Relaxed structures: C2/m HgCdO2(11-1) on F-43m BP(110)

3 cells of HgCdO2(11-1) on 5 of BP(110), with [101] along [1-11]; the film is strained by +2.9% and +1.9% in the plane and −3.4% along its normal. The learned potential PET-MAD placed the film on the substrate, for up to three pairs of terminations. DFT then relaxed up to 6 Å on each side of the interface, with the rest of the substrate held and the rest of the film rigid, and the same atoms of each slab alone.

The interface (70 B, 24 Cd, 24 Hg, 48 O and 70 P atoms), relaxed in r2SCAN+rVV10:
236
Lattice="-6.4021 4.527 0 -3.201 -9.0539 0 0 0 56" pbc="T T F"
P -3.201 -7.967 6.52
P -6.402 -3.44 6.52
P -3.201 -3.44 6.52
P -6.402 1.087 6.52
P -3.201 1.087 6.52
B -4.801 -7.025 6.991
B -8.002 -2.498 6.991
B -4.801 -2.498 6.991
B -1.599 -2.498 6.991
B -4.801 2.029 6.991
B -3.201 -9.05 8.239
B -6.402 -4.523 8.239
B -3.201 -4.523 8.239
B -6.402 0.004 8.239
B -3.201 0.004 8.239
P -8.002 -5.627 8.262
P -4.801 -5.627 8.262
P -8.002 -1.1 8.262
P -4.801 -1.1 8.262
P -1.6 -1.1 8.262
P -3.2 -7.926 9.859
B -4.801 -6.792 9.872
P -6.401 -3.399 9.859
P -3.2 -3.399 9.859
B -8.002 -2.265 9.872
B -4.801 -2.265 9.872
B -1.599 -2.265 9.872
P -6.401 1.128 9.859
P -3.2 1.128 9.859
B -4.801 2.262 9.872
P -4.802 -5.659 11.466
B -6.402 -4.527 11.466
B -3.201 -4.527 11.466
P -8.003 -1.132 11.466
P -4.802 -1.132 11.466
P -1.601 -1.132 11.466
B -6.402 0 11.466
B -3.201 0 11.466
B 0 0 11.466
P -4.802 3.395 11.466
P -3.201 -7.922 13.066
B -4.802 -6.79 13.066
P -6.402 -3.395 13.066
P -3.201 -3.395 13.066
B -8.003 -2.264 13.066
B -4.802 -2.264 13.066
B -1.6 -2.264 13.066
P -6.402 1.132 13.066
P -3.201 1.132 13.066
B -4.802 2.263 13.066
P -4.802 -5.659 14.666
B -6.402 -4.527 14.666
B -3.201 -4.527 14.666
P -8.003 -1.132 14.666
P -4.802 -1.132 14.666
P -1.601 -1.132 14.666
B -6.402 0 14.666
B -3.201 0 14.666
B 0 0 14.666
P -4.802 3.395 14.666
P -3.201 -7.922 16.267
B -4.802 -6.79 16.267
P -6.402 -3.395 16.267
P -3.201 -3.395 16.267
B -8.003 -2.264 16.267
B -4.802 -2.264 16.267
B -1.6 -2.264 16.267
P -6.402 1.132 16.267
P -3.201 1.132 16.267
B -4.802 2.263 16.267
P -4.802 -5.659 17.868
B -6.402 -4.527 17.868
B -3.201 -4.527 17.868
P -8.003 -1.132 17.868
P -4.802 -1.132 17.868
P -1.601 -1.132 17.868
B -6.402 0 17.868
B -3.201 0 17.868
B 0 0 17.868
P -4.802 3.395 17.868
P -3.201 -7.922 19.468
B -4.802 -6.79 19.468
P -6.402 -3.395 19.468
P -3.201 -3.395 19.468
B -8.003 -2.264 19.468
B -4.802 -2.264 19.468
B -1.6 -2.264 19.468
P -6.402 1.132 19.468
P -3.201 1.132 19.468
B -4.802 2.263 19.468
P -4.802 -5.659 21.069
B -6.402 -4.527 21.069
B -3.201 -4.527 21.069
P -8.003 -1.132 21.069
P -4.802 -1.132 21.069
P -1.601 -1.132 21.069
B -6.402 0 21.069
B -3.201 0 21.069
B 0 0 21.069
P -4.802 3.395 21.069
P -3.205 -7.922 22.667
B -4.804 -6.792 22.666
P -6.408 -3.391 22.663
P -3.204 -3.396 22.674
B -8.009 -2.261 22.672
B -4.802 -2.264 22.666
B -1.604 -2.263 22.668
P -6.405 1.13 22.674
P -3.201 1.128 22.684
B -4.803 2.259 22.668
B -6.408 -4.543 24.25
P -4.806 -5.655 24.263
B -3.206 -4.518 24.283
P -8.009 -1.12 24.271
P -4.793 -1.136 24.263
P -1.611 -1.147 24.282
B -6.401 -0.009 24.27
B -3.205 -0.007 24.294
B -0.011 -0.018 24.257
P -4.816 3.382 24.279
P -3.212 -7.87 25.848
B -4.846 -6.814 25.835
P -6.392 -3.32 25.82
P -3.194 -3.424 25.926
B -7.999 -2.258 25.855
B -1.602 -2.291 25.871
B -4.777 -2.243 25.869
P -6.432 1.093 25.897
P -3.218 1.117 25.92
B -4.822 2.208 25.858
B -6.414 -4.712 27.051
B -6.441 4.325 27.105
P -4.826 -5.679 27.449
B -3.159 -4.687 27.447
P -4.83 -1.079 27.439
P -8.021 -5.635 27.486
P -7.984 -1.255 27.523
P -1.618 -1.15 27.503
B -6.446 -0.052 27.491
B -3.216 0.055 27.606
O -4.827 -1.992 28.702
O -7.96 -2.252 28.753
O -3.228 0.609 28.932
Hg -6.618 1.342 29.212
Hg -3.28 -3.871 29.393
Hg -6.099 -6.321 29.591
Cd -8.998 -4.405 30.156
Cd -6.172 -2.569 30.3
Cd -2.837 -1.018 30.364
O -0.659 -1.57 30.648
O -6.898 -4.665 30.703
O -3.961 -2.812 31.011
O -3.041 -8.11 32.19
O -6.417 -2.088 32.443
O -3.006 -0.442 32.52
Hg -4.016 -6.461 32.758
Cd -7.176 -4.231 32.937
Cd -0.792 -1.181 32.9
Hg -7.316 -0.378 32.897
Hg -4.005 1.218 32.909
Cd -4.022 -2.703 33.071
O -4.972 -4.851 33.429
O -1.763 -3.207 33.433
O -5.011 2.847 33.406
O -7.371 -3.941 35.186
O -4.17 -2.432 35.186
O -0.969 -0.923 35.186
Cd -5.089 -4.488 35.676
Cd -1.888 -2.979 35.676
Hg -8.288 -2.224 35.677
Hg -5.087 -0.715 35.677
Hg -1.886 0.794 35.677
Cd -5.089 3.057 35.676
O -6.005 -6.543 36.166
O -2.804 -5.034 36.166
O -6.005 1.002 36.166
O -5.331 -4.11 37.922
O -2.13 -2.601 37.922
O -5.331 3.435 37.922
Hg -3.046 -8.428 38.413
Cd -6.249 -6.165 38.412
Cd -3.049 -4.656 38.412
Hg -6.247 -2.392 38.413
Hg -3.046 -0.883 38.413
Cd -6.25 1.38 38.412
O -3.965 -6.711 38.901
O -7.166 -0.675 38.901
O -3.965 0.834 38.901
O -6.492 -5.787 40.658
O -3.291 -4.278 40.658
O -6.492 1.758 40.658
Cd -4.209 -6.333 41.147
Hg -7.408 -4.069 41.148
Hg -4.207 -2.56 41.148
Hg -1.006 -1.051 41.148
Cd -7.41 -0.297 41.147
Cd -4.209 1.212 41.147
O -8.327 -2.352 41.637
O -5.126 -0.843 41.637
O -1.925 0.666 41.637
O -4.451 -5.955 43.393
O -7.652 0.081 43.393
O -4.451 1.59 43.393
Hg -5.368 -4.237 43.884
Hg -2.167 -2.728 43.884
Cd -8.571 -1.974 43.883
Cd -5.37 -0.465 43.883
Cd -2.169 1.044 43.883
Hg -5.368 3.308 43.884
O -3.085 -8.556 44.372
O -6.287 -2.52 44.372
O -3.085 -1.011 44.372
O -2.251 -6.287 46.196
O -5.452 -0.251 46.196
O -2.251 1.258 46.196
Hg -6.415 -6.105 46.545
Hg -3.214 -4.596 46.545
Hg -6.415 1.44 46.545
Cd -3.219 -8.363 46.627
Cd -6.42 -2.328 46.627
Cd -3.219 -0.819 46.627
O -7.384 -4.411 46.884
O -4.183 -2.902 46.884
O -0.982 -1.393 46.884
O -3.3 -8.274 48.982
O -6.501 -2.238 48.982
O -3.3 -0.729 48.982
Cd -7.425 -4.348 49.158
Cd -4.224 -2.839 49.158
Cd -1.023 -1.33 49.158
Hg -4.266 -6.544 49.289
Hg -7.467 -0.508 49.289
Hg -4.266 1.001 49.289
O -5.223 -4.817 49.486
O -2.022 -3.308 49.486
O -5.223 2.728 49.486

The strained slab of C2/m HgCdO2(11-1) alone (24 Cd, 24 Hg and 48 O atoms), relaxed in r2SCAN+rVV10:
96
Lattice="-6.4021 4.527 0 -3.201 -9.0539 0 0 0 33.6" pbc="T T F"
O -8.46 -1.69 7.121
O -5.259 -0.181 7.121
O -2.058 1.327 7.121
Hg -6.217 -6.001 7.318
Hg -3.016 -4.492 7.318
Hg -6.217 1.544 7.318
Cd -3.054 -8.201 7.432
Cd -6.255 -2.165 7.431
Cd -3.054 -0.656 7.431
O -7.185 -4.269 7.604
O -3.985 -2.76 7.604
O -0.783 -1.251 7.604
O -3.09 -8.151 9.705
O -6.291 -2.115 9.705
O -3.09 -0.606 9.705
Hg -4.062 -6.454 10.04
Cd -7.258 -4.193 9.967
Cd -4.057 -2.684 9.967
Cd -0.856 -1.176 9.967
Hg -7.263 -0.418 10.04
Hg -4.062 1.091 10.04
O -5.029 -4.756 10.376
O -1.828 -3.247 10.376
O -5.029 2.789 10.376
O -7.393 -3.999 12.207
O -4.192 -2.49 12.207
O -0.991 -0.981 12.207
Cd -5.11 -4.545 12.697
Cd -1.909 -3.036 12.697
Hg -8.309 -2.281 12.698
Hg -5.108 -0.772 12.698
Hg -1.907 0.737 12.698
Cd -5.11 3 12.697
O -6.027 -6.6 13.187
O -2.826 -5.091 13.187
O -6.027 0.945 13.187
O -5.352 -4.167 14.943
O -2.151 -2.658 14.943
O -5.352 3.378 14.943
Hg -3.068 -8.485 15.434
Cd -6.271 -6.222 15.433
Cd -3.07 -4.713 15.433
Hg -6.269 -2.449 15.434
Hg -3.068 -0.941 15.434
Cd -6.271 1.323 15.433
O -3.986 -6.768 15.922
O -7.188 -0.733 15.922
O -3.986 0.776 15.922
O -6.513 -5.844 17.679
O -3.312 -4.335 17.679
O -6.513 1.701 17.679
Cd -4.231 -6.39 18.168
Hg -7.429 -4.127 18.169
Hg -4.229 -2.618 18.169
Hg -1.027 -1.109 18.169
Cd -7.432 -0.354 18.168
Cd -4.231 1.155 18.168
O -8.348 -2.41 18.658
O -5.147 -0.901 18.658
O -1.946 0.608 18.658
O -4.473 -6.012 20.414
O -7.674 0.024 20.414
O -4.473 1.533 20.414
Hg -5.389 -4.295 20.905
Hg -2.188 -2.786 20.905
Cd -8.592 -2.031 20.904
Cd -5.391 -0.522 20.904
Cd -2.19 0.986 20.904
Hg -5.389 3.25 20.905
O -3.107 -8.614 21.393
O -6.308 -2.578 21.393
O -3.107 -1.069 21.393
O -2.273 -6.345 23.217
O -5.474 -0.309 23.217
O -2.273 1.2 23.217
Cd -3.24 -8.421 23.648
Hg -6.437 -6.162 23.566
Hg -3.236 -4.653 23.566
Cd -6.441 -2.385 23.648
Cd -3.24 -0.876 23.648
Hg -6.437 1.383 23.566
O -7.405 -4.469 23.905
O -4.204 -2.96 23.905
O -1.003 -1.451 23.905
O -3.321 -8.331 26.003
O -6.522 -2.295 26.003
O -3.321 -0.786 26.003
Cd -7.446 -4.406 26.179
Cd -4.245 -2.897 26.179
Cd -1.044 -1.388 26.179
Hg -4.288 -6.602 26.31
Hg -7.489 -0.566 26.31
Hg -4.288 0.943 26.31
O -5.245 -4.874 26.508
O -2.043 -3.365 26.508
O -5.245 2.67 26.508
